Relaxed structures from a DFT study of F on O's site in amorphous In-Ga oxide (In:Ga = 1:1)

They can include metastable forms and reference structures, such as a clean host or a free molecule. Learned potentials proposed many of the starting structures, and made any amorphous part.

A periodic cell (FGa36In36O107, charge +1), relaxed in r2SCAN:
180
Lattice="13.3057 0 0 0 13.3057 0 0 0 13.3057" pbc="T T T"
In 8.712 6.221 0.097
O 11.726 10.808 0.099
O 10.271 7.677 0.22
In 0.544 1.616 0.542
O 5.259 2.69 0.548
O 2.213 5.831 0.457
O 8.017 4.199 0.738
O 6.614 6.293 0.841
In 5.956 8.323 0.751
Ga 11.842 4.052 0.899
O 6.04 10.413 0.875
Ga 9.155 2.783 1.059
In 2.862 7.607 1.096
Ga 7.902 0.014 1.316
O 12.589 5.682 1.305
Ga 2.223 10.977 1.277
Ga 3.592 2.797 1.439
O 9.469 12.431 1.409
O 12.07 0.603 1.459
O 1.667 9.221 1.482
In 12.811 9.757 1.708
O 9.375 9.603 1.793
O 0.015 3.214 1.947
O 8.033 1.703 1.99
O 10.532 3.5 2.014
In 1.178 5.029 2.017
O 0.625 11.411 2.148
O 1.245 0.741 2.34
O 4.496 7.998 2.334
O 9.196 6.286 2.361
O 3.473 11.776 2.403
O 6.501 12.983 2.427
O 4.041 1.341 2.493
Ga 9.886 7.988 2.539
In 7.137 5.293 2.631
O 11.786 8.195 2.604
Ga 12.862 12.774 2.649
O 2.851 3.932 2.658
Ga 9.731 11.162 2.711
In 6.071 1.822 2.8
In 5.53 11.184 2.846
O 5.581 3.906 3.044
Ga 2.821 0.106 3.119
O 11.49 11.351 3.259
O 1.067 6.671 3.394
In 13.17 2.104 3.731
O 8.255 3.894 3.749
O 6.254 9.339 3.684
In 10.159 4.631 3.812
Ga 12.621 7.103 3.841
Ga 4.065 4.358 3.995
O 8.383 11.286 3.956
Ga 5.088 7.78 4.086
O 11.981 5.44 4.201
O 6.558 6.612 4.246
O 12.664 0.169 4.337
O 9.298 8.462 4.297
O 3.756 6.143 4.404
Ga 7.805 9.599 4.6
O 6.782 1.537 4.76
O 11.462 2.925 4.828
O 2.413 0.308 4.865
O 5.763 12.048 4.862
O 1.032 3.25 4.973
Ga 2.105 6.7 4.953
In 7.666 12.992 4.981
Ga 11.521 12.041 5.116
Ga 7.624 3.072 5.262
O 12.12 7.968 5.424
O 10.051 13.255 5.366
O 4.004 3.254 5.457
O 1.588 8.425 5.52
O 9.091 5.652 5.626
Ga 10.47 8.703 5.738
Ga 10.587 1.646 5.834
Ga 7.282 5.995 5.807
O 4.476 8.354 5.774
O 10.523 10.525 5.809
In 12.907 4.456 5.893
O 3.021 11.107 5.949
In 2.407 2.064 6.103
O 6.599 4.302 6.16
Ga 2.979 9.358 6.216
O 9.017 2.547 6.307
O 1.061 5.969 6.284
O 7.828 9.742 6.411
O 12.78 11.767 6.437
In 4.644 12.269 6.515
In 1.437 12.481 6.489
O 0.778 1.139 7.1
In 0.178 7.833 7.052
O 7.837 12.84 7.085
In 4.843 3.959 7.243
O 11.602 5.529 7.231
Ga 9.845 5.979 7.241
In 9.238 11.315 7.215
O 3.25 0.257 7.332
O 9.734 7.85 7.293
O 6.86 6.883 7.397
O 11.239 2.007 7.574
O 3.783 5.713 7.64
In 4.664 7.528 7.802
O 0.23 3.91 7.983
Ga 7.663 8.701 7.958
O 2.849 8.761 8.024
O 3.084 3.022 8.096
Ga 13 2.111 8.156
O 12.271 9.148 8.209
O 1.154 11.08 8.175
Ga 12.532 11.062 8.214
In 9.43 2.773 8.346
O 5.841 9.073 8.449
O 5.561 11.91 8.382
O 10.82 11.793 8.549
In 2.099 4.907 8.607
O 9.077 4.902 8.606
Ga 6.925 13.264 8.661
O 5.469 1.224 8.777
Ga 12.325 5.428 8.923
O 0.55 6.534 8.886
O 8.847 10.014 8.86
O 5.976 4.187 9.035
O 7.876 1.699 9.114
In 3.405 1.181 9.19
Ga 2.07 9.946 9.237
In 10.451 8.492 9.265
In 7.223 5.804 9.419
Ga 5.27 10.487 9.464
O 8.186 7.724 9.638
Ga 6.295 2.555 9.731
O 13.03 1.448 9.854
O 11.026 6.547 9.851
O 12.092 4.15 10.246
O 3.527 10.645 10.152
O 12.957 11.661 10.219
O 7.755 12.661 10.22
O 2.861 6.593 10.291
In 9.635 11.504 10.302
O 9.859 2.76 10.45
O 5.734 7.006 10.459
Ga 1.195 7.255 10.529
O 2.277 13.251 10.521
O 1.022 9.073 10.551
Ga 0.435 13.243 10.65
O 1.802 3.967 10.661
In 10.011 4.871 10.776
O 4.157 2.167 10.959
Ga 6.987 8.322 10.957
O 10.828 9.606 11.023
O 6.231 10.005 10.952
In 8.556 1.105 11.306
In 11.562 1.91 11.314
O 10.438 13.261 11.278
Ga 0.202 4.371 11.425
O 7.989 5.322 11.438
O 6.828 2.485 11.514
Ga 4.234 6.606 11.496
Ga 3.163 11.905 11.509
In 12.803 10.202 11.618
O 0.16 6.213 11.653
Ga 3.188 3.51 11.789
O 4.506 4.82 12.016
O 4.821 12.521 11.988
O 8.752 11.152 12.209
O 13.014 0.463 12.291
In 5.349 1.156 12.431
In 6.675 11.422 12.404
O 7.731 8.261 12.649
O 12.736 3.226 12.686
In 6.403 4.279 12.73
O 10.606 5.068 12.797
O 4.268 7.882 12.812
O 2.016 11.384 12.804
O 7.221 0.15 12.904
O 9.873 1.753 13.006
In 11.98 6.737 12.978
F 13.055 8.576 13.049
In 9.664 9.546 12.966
O 2.43 2.634 13.297
In 10.996 12.909 13.303

A periodic cell (FGa36In36O107, charge +1), relaxed in HSE06:
180
Lattice="13.3057 0 0 0 13.3057 0 0 0 13.3057" pbc="T T T"
O 2.415 2.646 0.021
In 11.011 12.883 0.007
In 8.704 6.213 0.097
O 11.746 10.798 0.082
O 10.259 7.667 0.196
O 5.249 2.662 0.526
O 2.203 5.874 0.473
In 0.545 1.61 0.553
O 7.997 4.204 0.725
In 5.955 8.317 0.752
Ga 11.845 4.038 0.899
O 6.641 6.318 0.873
O 6.041 10.398 0.89
Ga 9.143 2.792 1.043
In 2.872 7.632 1.098
Ga 7.898 0.023 1.291
O 12.591 5.665 1.287
Ga 2.223 11.005 1.295
O 12.081 0.58 1.446
Ga 3.6 2.792 1.447
O 9.46 12.431 1.392
O 1.675 9.24 1.453
In 12.834 9.742 1.673
O 9.397 9.611 1.784
O 8.015 1.71 1.961
O 0.018 3.212 1.951
O 10.517 3.512 1.995
In 1.181 5.037 2.002
O 0.61 11.398 2.163
O 1.243 0.735 2.343
O 4.499 8.005 2.337
O 9.207 6.298 2.363
O 3.469 11.786 2.438
O 6.479 12.987 2.374
O 4.038 1.36 2.532
Ga 9.89 8 2.542
O 2.854 3.95 2.644
In 7.124 5.296 2.635
O 11.794 8.208 2.592
Ga 9.726 11.175 2.705
Ga 12.853 12.767 2.662
In 6.073 1.809 2.806
In 5.534 11.206 2.855
O 5.577 3.897 3.041
Ga 2.815 0.12 3.141
O 11.467 11.385 3.279
O 1.051 6.675 3.382
In 13.177 2.109 3.732
O 8.256 3.92 3.747
O 6.239 9.371 3.713
In 10.155 4.649 3.787
Ga 12.612 7.111 3.839
Ga 4.059 4.363 3.989
O 8.381 11.301 3.955
Ga 5.089 7.793 4.085
O 11.958 5.458 4.206
O 6.546 6.614 4.246
O 12.652 0.193 4.331
O 9.298 8.489 4.291
O 3.74 6.145 4.408
Ga 7.803 9.619 4.606
O 6.834 1.537 4.737
O 11.464 2.939 4.804
O 2.387 0.322 4.881
Ga 2.089 6.712 4.937
O 5.779 12.09 4.866
O 1.01 3.225 5.006
In 7.695 12.997 5.012
Ga 11.511 12.063 5.126
Ga 7.637 3.086 5.257
O 12.109 7.983 5.413
O 10.051 13.285 5.359
O 3.98 3.282 5.468
O 1.585 8.432 5.532
O 9.079 5.656 5.635
Ga 10.46 8.713 5.738
Ga 10.592 1.673 5.816
Ga 7.276 5.995 5.805
O 4.457 8.361 5.766
O 10.523 10.536 5.83
In 12.899 4.461 5.885
O 3.027 11.12 5.969
In 2.413 2.066 6.12
O 6.582 4.302 6.138
O 1.012 5.995 6.242
Ga 2.968 9.371 6.222
O 9.029 2.571 6.304
O 7.84 9.723 6.419
O 12.779 11.804 6.445
In 4.657 12.262 6.518
In 1.448 12.493 6.512
In 0.161 7.829 7.033
O 7.864 12.812 7.094
O 0.83 1.138 7.17
In 4.829 3.999 7.234
O 11.59 5.488 7.232
Ga 9.843 5.969 7.245
In 9.242 11.285 7.245
O 3.294 0.271 7.33
O 9.75 7.839 7.29
O 6.842 6.877 7.392
O 11.26 2.028 7.551
O 3.767 5.725 7.676
In 4.658 7.537 7.768
O 0.255 3.915 7.988
Ga 7.651 8.689 7.966
O 2.874 8.783 8.027
O 3.116 3.028 8.114
Ga 13.01 2.121 8.167
O 12.274 9.139 8.2
O 1.149 11.062 8.16
Ga 12.533 11.056 8.2
In 9.46 2.776 8.339
O 5.59 11.879 8.362
O 5.835 9.051 8.467
O 9.07 4.891 8.609
O 10.822 11.757 8.571
In 2.111 4.886 8.662
Ga 6.945 13.242 8.664
O 5.492 1.17 8.865
Ga 12.332 5.429 8.913
O 0.558 6.528 8.878
O 8.851 9.988 8.87
O 5.995 4.174 9.009
O 7.903 1.701 9.071
In 3.422 1.184 9.193
Ga 2.068 9.948 9.24
In 10.454 8.483 9.252
In 7.217 5.799 9.426
Ga 5.261 10.478 9.463
O 8.164 7.712 9.632
Ga 6.35 2.55 9.691
O 11.011 6.539 9.822
O 13 1.44 9.858
O 3.522 10.658 10.149
O 12.088 4.158 10.234
O 12.988 11.657 10.225
O 7.815 12.673 10.198
O 2.845 6.574 10.329
In 9.637 11.488 10.315
O 9.875 2.743 10.442
O 5.737 6.981 10.485
Ga 1.182 7.247 10.528
O 1.016 9.066 10.544
O 2.279 13.247 10.501
O 1.794 3.966 10.688
Ga 0.441 13.25 10.652
In 10.013 4.861 10.767
O 4.115 2.142 10.989
Ga 6.971 8.317 10.954
O 10.816 9.591 11.014
O 6.224 10.005 10.951
In 8.571 1.093 11.303
In 11.556 1.89 11.333
O 10.445 13.235 11.314
Ga 0.182 4.368 11.424
O 7.991 5.303 11.433
O 6.834 2.471 11.486
Ga 4.234 6.588 11.512
Ga 3.172 11.921 11.509
O 0.132 6.21 11.643
In 12.773 10.185 11.586
Ga 3.18 3.493 11.813
O 4.508 4.803 12.035
O 4.838 12.516 11.981
O 8.726 11.111 12.194
O 13.031 0.481 12.291
In 5.362 1.147 12.398
In 6.659 11.398 12.427
O 7.719 8.255 12.641
O 12.722 3.223 12.685
In 6.407 4.243 12.707
O 10.594 5.073 12.779
O 4.279 7.867 12.822
O 2.062 11.436 12.836
O 7.227 0.134 12.875
O 9.858 1.763 12.993
In 11.966 6.723 12.98
F 13.041 8.563 13.026
In 9.639 9.524 12.961

A periodic cell (FGa36In36O107, charge -1), relaxed in r2SCAN:
180
Lattice="13.3057 0 0 0 13.3057 0 0 0 13.3057" pbc="T T T"
O 2.423 2.601 0.023
O 11.619 10.784 0.049
In 8.8 6.187 0.126
O 10.26 7.697 0.367
In 0.505 1.615 0.571
O 5.253 2.725 0.567
O 2.422 5.613 0.565
O 8.053 4.171 0.733
Ga 11.824 4.189 0.825
O 6.698 6.28 0.844
In 6.029 8.32 0.766
In 2.92 7.544 0.906
O 6.03 10.428 0.866
Ga 9.191 2.763 1.083
Ga 7.895 0.011 1.324
O 12.685 5.747 1.272
Ga 2.228 10.942 1.342
In 12.947 9.523 1.398
O 9.451 12.424 1.403
O 12.063 0.566 1.498
Ga 3.578 2.807 1.463
O 1.802 9.151 1.56
O 9.275 9.612 1.834
O 13.303 3.228 1.945
O 8.051 1.697 2.013
O 10.564 3.559 1.98
In 1.205 5.003 2.075
O 0.532 11.28 2.077
O 1.246 0.681 2.332
O 4.535 7.922 2.274
O 9.216 6.262 2.425
O 4.064 1.315 2.464
Ga 9.912 7.995 2.51
O 3.456 11.761 2.476
O 6.509 12.989 2.46
In 7.163 5.293 2.645
O 11.79 8.248 2.686
Ga 9.71 11.165 2.72
Ga 12.827 12.665 2.655
In 6.078 1.838 2.8
O 2.82 3.828 2.768
In 5.523 11.187 2.846
Ga 2.825 0.122 3.137
O 5.587 3.919 3.061
O 11.413 11.429 3.325
O 1.058 6.652 3.432
In 13.128 2.07 3.699
O 6.25 9.339 3.661
O 8.266 3.871 3.755
In 10.163 4.649 3.806
Ga 12.62 7.118 3.875
Ga 4.071 4.351 4.024
Ga 5.077 7.767 4.041
O 8.354 11.3 3.972
O 11.994 5.433 4.199
O 6.563 6.618 4.245
O 12.729 0.127 4.344
O 9.304 8.458 4.298
O 3.754 6.135 4.413
Ga 7.811 9.587 4.58
O 6.765 1.551 4.772
O 11.435 2.904 4.818
O 2.474 0.328 4.897
O 5.709 12.06 4.874
O 0.998 3.216 4.957
Ga 2.104 6.697 4.974
In 7.614 12.988 4.989
Ga 11.492 12.059 5.136
Ga 7.622 3.081 5.278
O 10.037 13.272 5.419
O 4.005 3.248 5.49
O 12.114 7.93 5.483
O 9.093 5.636 5.637
O 1.57 8.414 5.556
O 4.461 8.368 5.727
Ga 10.475 8.71 5.74
Ga 7.29 6.006 5.808
O 10.495 10.529 5.822
Ga 10.565 1.665 5.869
In 12.917 4.445 5.888
O 2.96 11.129 5.951
In 2.381 2.092 6.129
O 6.584 4.317 6.152
Ga 2.973 9.374 6.184
O 8.991 2.55 6.346
O 1.069 5.951 6.301
O 7.795 9.755 6.389
O 12.735 11.781 6.468
In 4.571 12.315 6.509
In 1.379 12.514 6.484
O 0.732 1.167 7.081
In 0.177 7.812 7.113
O 7.791 12.849 7.095
O 11.604 5.478 7.218
In 9.213 11.338 7.209
In 4.836 3.972 7.265
Ga 9.862 5.975 7.253
O 9.701 7.845 7.272
O 3.199 0.286 7.379
O 6.851 6.898 7.384
O 11.225 2.033 7.603
O 3.785 5.732 7.611
In 4.665 7.545 7.774
Ga 7.645 8.72 7.936
O 0.253 3.903 7.994
O 2.884 8.827 7.999
O 3.076 3.05 8.136
Ga 12.989 2.124 8.188
O 12.199 9.175 8.155
O 1.117 11.192 8.221
Ga 12.494 11.075 8.251
In 9.419 2.784 8.386
O 5.825 9.1 8.415
O 5.501 11.924 8.377
O 9.054 4.894 8.589
O 10.783 11.821 8.562
In 2.113 4.958 8.665
Ga 6.882 13.255 8.679
O 5.439 1.23 8.819
O 8.803 10.039 8.835
Ga 12.356 5.423 8.911
O 0.566 6.536 8.917
O 5.992 4.189 9.035
O 7.865 1.688 9.131
In 3.365 1.199 9.241
In 10.411 8.486 9.233
Ga 2.039 9.984 9.197
In 7.257 5.806 9.41
Ga 5.229 10.486 9.451
O 8.188 7.744 9.62
Ga 6.295 2.561 9.742
O 10.981 6.519 9.723
O 12.999 1.381 9.855
O 12.074 4.115 10.21
O 2.887 6.541 10.234
O 3.493 10.636 10.166
O 7.706 12.654 10.241
O 0.865 9.049 10.284
In 9.61 11.492 10.315
O 12.866 11.587 10.306
O 5.756 7.015 10.364
O 9.828 2.784 10.493
O 2.227 13.225 10.549
O 1.768 3.976 10.714
Ga 1.272 7.29 10.692
Ga 0.378 13.164 10.681
In 10.065 4.909 10.805
Ga 6.985 8.332 10.945
O 6.207 10.006 10.931
O 4.1 2.174 11.002
O 10.715 9.567 10.999
In 8.534 1.103 11.328
In 11.542 1.899 11.315
O 10.398 13.269 11.269
Ga 0.143 4.389 11.439
O 8.02 5.336 11.441
Ga 4.285 6.582 11.415
O 6.809 2.492 11.526
Ga 3.152 11.9 11.532
O 0.04 6.204 11.595
In 12.736 9.992 11.607
Ga 3.156 3.542 11.847
O 4.547 4.803 11.957
O 4.819 12.548 11.95
O 8.716 11.152 12.214
O 12.975 0.46 12.31
F 1.769 7.995 12.402
In 6.652 11.437 12.379
In 5.318 1.181 12.45
O 7.748 8.271 12.625
O 12.7 3.221 12.686
In 6.429 4.306 12.743
O 10.689 5.193 12.798
O 4.459 7.804 12.756
O 7.189 0.17 12.926
O 2.086 11.402 12.884
O 9.873 1.727 13.026
In 9.632 9.552 13.005
In 12.223 7.119 13.113
In 11.002 12.883 13.299

A periodic cell (FGa36In36O107, charge -1), relaxed in HSE06:
180
Lattice="13.3057 0 0 0 13.3057 0 0 0 13.3057" pbc="T T T"
O 11.632 10.782 0.018
O 2.405 2.617 0.051
In 8.792 6.175 0.126
O 10.254 7.678 0.332
In 0.497 1.62 0.582
O 5.241 2.685 0.551
O 2.403 5.66 0.581
O 8.027 4.168 0.728
Ga 11.798 4.19 0.807
In 6.024 8.306 0.756
O 6.716 6.29 0.862
In 2.924 7.57 0.917
O 6.031 10.406 0.881
Ga 9.175 2.768 1.071
Ga 7.889 0.018 1.298
O 12.675 5.731 1.25
In 12.963 9.516 1.381
Ga 2.224 10.966 1.351
O 9.44 12.422 1.386
O 12.065 0.546 1.475
Ga 3.581 2.795 1.473
O 1.816 9.174 1.561
O 9.307 9.615 1.819
O 8.033 1.697 1.991
O 13.297 3.225 1.953
O 10.546 3.563 1.967
In 1.195 5.006 2.055
O 0.514 11.277 2.07
O 1.238 0.676 2.328
O 4.547 7.924 2.275
O 9.218 6.272 2.424
O 6.475 12.991 2.392
O 4.052 1.336 2.518
Ga 9.915 8 2.511
O 3.451 11.773 2.497
In 7.148 5.292 2.645
O 11.792 8.242 2.671
Ga 9.706 11.172 2.71
Ga 12.82 12.668 2.656
In 6.076 1.82 2.804
O 2.82 3.85 2.751
In 5.524 11.204 2.851
O 5.581 3.905 3.059
Ga 2.809 0.13 3.154
O 11.396 11.449 3.335
O 1.037 6.646 3.422
In 13.126 2.081 3.704
O 6.235 9.371 3.694
O 8.264 3.897 3.757
In 10.158 4.658 3.786
Ga 12.607 7.12 3.875
Ga 4.063 4.354 4.016
Ga 5.081 7.778 4.038
O 8.352 11.315 3.965
O 11.967 5.446 4.212
O 6.553 6.615 4.244
O 12.7 0.154 4.326
O 9.3 8.485 4.291
O 3.739 6.135 4.419
Ga 7.808 9.609 4.588
O 6.815 1.545 4.749
O 11.429 2.917 4.798
O 2.419 0.338 4.905
O 5.733 12.101 4.874
O 0.971 3.19 4.998
Ga 2.086 6.707 4.955
In 7.651 12.993 5.021
Ga 11.483 12.081 5.14
Ga 7.63 3.09 5.274
O 10.032 13.298 5.407
O 3.978 3.275 5.5
O 12.103 7.947 5.473
O 9.082 5.638 5.649
O 1.568 8.419 5.566
O 4.445 8.373 5.717
Ga 10.466 8.719 5.738
Ga 7.285 6 5.804
O 10.498 10.54 5.839
Ga 10.565 1.688 5.851
In 12.908 4.455 5.886
O 2.979 11.139 5.963
In 2.387 2.089 6.141
O 6.566 4.314 6.134
Ga 2.963 9.384 6.188
O 8.997 2.567 6.345
O 1.027 5.975 6.264
O 7.807 9.74 6.4
O 12.737 11.824 6.469
In 4.6 12.294 6.517
In 1.398 12.521 6.506
In 0.161 7.806 7.095
O 7.818 12.82 7.105
O 0.797 1.159 7.166
O 11.595 5.457 7.223
In 9.22 11.306 7.239
In 4.821 4.01 7.257
Ga 9.859 5.97 7.259
O 9.712 7.84 7.27
O 3.26 0.299 7.364
O 6.837 6.891 7.377
O 11.245 2.052 7.577
O 3.771 5.746 7.65
In 4.665 7.553 7.733
Ga 7.643 8.703 7.946
O 0.27 3.913 8.001
O 2.911 8.844 8
O 12.207 9.167 8.148
Ga 12.999 2.138 8.198
O 3.103 3.058 8.156
Ga 12.499 11.069 8.23
O 1.118 11.156 8.188
In 9.449 2.789 8.378
O 5.825 9.074 8.435
O 5.535 11.892 8.364
O 9.047 4.885 8.59
O 10.787 11.788 8.58
In 2.119 4.947 8.717
Ga 6.906 13.234 8.684
O 8.814 10.012 8.847
O 5.466 1.18 8.9
Ga 12.359 5.433 8.909
O 0.571 6.536 8.912
O 6.007 4.176 9.01
O 7.894 1.692 9.095
In 3.386 1.2 9.234
In 10.42 8.48 9.226
Ga 2.041 9.98 9.198
In 7.252 5.798 9.418
Ga 5.226 10.472 9.454
O 8.171 7.729 9.616
Ga 6.347 2.556 9.706
O 10.963 6.514 9.705
O 12.971 1.39 9.861
O 12.073 4.136 10.209
O 3.491 10.648 10.159
O 7.769 12.663 10.218
O 2.871 6.523 10.27
O 0.869 9.054 10.292
In 9.618 11.479 10.327
O 12.908 11.601 10.295
O 5.762 6.987 10.399
O 9.851 2.769 10.48
O 2.235 13.223 10.522
O 1.758 3.985 10.745
Ga 1.265 7.293 10.705
Ga 0.389 13.19 10.679
In 10.065 4.9 10.801
Ga 6.976 8.322 10.946
O 6.202 10.001 10.934
O 4.06 2.143 11.03
O 10.732 9.559 10.987
In 8.551 1.093 11.32
In 11.54 1.889 11.336
O 10.406 13.249 11.299
Ga 0.126 4.405 11.447
O 8.019 5.313 11.435
Ga 4.282 6.561 11.433
O 6.814 2.479 11.501
Ga 3.159 11.912 11.529
O 0.015 6.222 11.6
In 12.73 10.015 11.581
Ga 3.147 3.52 11.864
O 4.544 4.783 11.979
O 4.832 12.533 11.956
O 8.696 11.103 12.195
O 12.995 0.483 12.308
In 5.334 1.166 12.416
F 1.762 8.01 12.407
In 6.643 11.405 12.408
O 7.736 8.264 12.622
O 12.688 3.227 12.686
In 6.429 4.272 12.726
O 10.651 5.162 12.793
O 4.453 7.789 12.768
O 7.2 0.149 12.892
O 2.115 11.435 12.899
O 9.854 1.739 13.011
In 9.637 9.532 12.995
In 12.238 7.142 13.137
In 11.01 12.862 13.302
